Relaxed crystal structures

BaGa2Te4 (I422), relaxed in r2SCAN:
{"group": "I422", "cell": {"a": 8.612, "c": 6.767}, "sites": [["Ba", "2a", 0, 0, 0], ["Ga", "4c", 0, 0.5, 0], ["Te", "8j", 0.1669, 0.6669, 0.25]]}

SrGa2Te4 (I422), relaxed in r2SCAN:
{"group": "I422", "cell": {"a": 8.355, "c": 6.743}, "sites": [["Sr", "2a", 0, 0, 0], ["Ga", "4c", 0, 0.5, 0], ["Te", "8j", 0.1722, 0.6722, 0.25]]}

PbGa2Te4 (I422), relaxed in r2SCAN:
{"group": "I422", "cell": {"a": 8.227, "c": 6.726}, "sites": [["Pb", "2a", 0, 0, 0], ["Ga", "4c", 0, 0.5, 0], ["Te", "8j", 0.1753, 0.6753, 0.25]]}

PtGa2Te4 (P-3m1), relaxed in r2SCAN:
{"group": "P-3m1", "cell": {"a": 4.047, "c": 15.232}, "sites": [["Pt", "1a", 0, 0, 0], ["Te", "2d", "1/3", "2/3", 0.0897], ["Te", "2d", "2/3", "1/3", 0.3368], ["Ga", "2c", 0, 0, 0.4204]]}

Ga2HfTe4 (P-3m1), relaxed in r2SCAN:
{"group": "P-3m1", "cell": {"a": 4.065, "c": 15.697}, "sites": [["Hf", "1a", 0, 0, 0], ["Te", "2d", "1/3", "2/3", 0.1088], ["Te", "2d", "2/3", "1/3", 0.3422], ["Ga", "2c", 0, 0, 0.4227]]}

Ga2HfTe4 (R-3m), relaxed in r2SCAN:
{"group": "R-3m", "cell": {"a": 4.062, "c": 47.941}, "sites": [["Hf", "3a", 0, 0, 0], ["Te", "6c", 0, 0, 0.2977], ["Te", "6c", 0, 0, 0.115], ["Ga", "6c", 0, 0, 0.4747]]}

Ga2ZrTe4 (P-3m1), relaxed in r2SCAN:
{"group": "P-3m1", "cell": {"a": 4.078, "c": 15.61}, "sites": [["Zr", "1a", 0, 0, 0], ["Te", "2d", "1/3", "2/3", 0.1112], ["Te", "2d", "2/3", "1/3", 0.3417], ["Ga", "2c", 0, 0, 0.4223]]}

Ga2HfTe4 (R-3m), relaxed in r2SCAN:
{"group": "R-3m", "cell": {"a": 4.062, "c": 47.098}, "sites": [["Hf", "3a", 0, 0, 0], ["Te", "6c", 0, 0, 0.3696], ["Te", "6c", 0, 0, 0.2193], ["Ga", "6c", 0, 0, 0.4743]]}

SrGa2Ge4 (Cmc21), relaxed in r2SCAN:
{"group": "Cmc2_1", "cell": {"a": 4.169, "b": 11.204, "c": 13.367}, "sites": [["Sr", "4a", 0, 0.712, 0.75], ["Ge", "4a", 0, 0.2461, 0.5509], ["Ga", "4a", 0, 0.4359, 0.6544], ["Ge", "4a", 0, 0.0301, 0.5935], ["Ge", "4a", 0, 0.2399, 0.9441], ["Ge", "4a", 0, 0.4301, 0.8425], ["Ga", "4a", 0, 0.0178, 0.9116]]}

Ga2HfTe4 (P63/mmc), relaxed in r2SCAN:
{"group": "P6_3/mmc", "cell": {"a": 4.055, "c": 31.553}, "sites": [["Hf", "2a", 0, 0, 0], ["Te", "4f", "1/3", "2/3", 0.0543], ["Te", "4f", "2/3", "1/3", 0.1711], ["Ga", "4f", "1/3", "2/3", 0.2114]]}
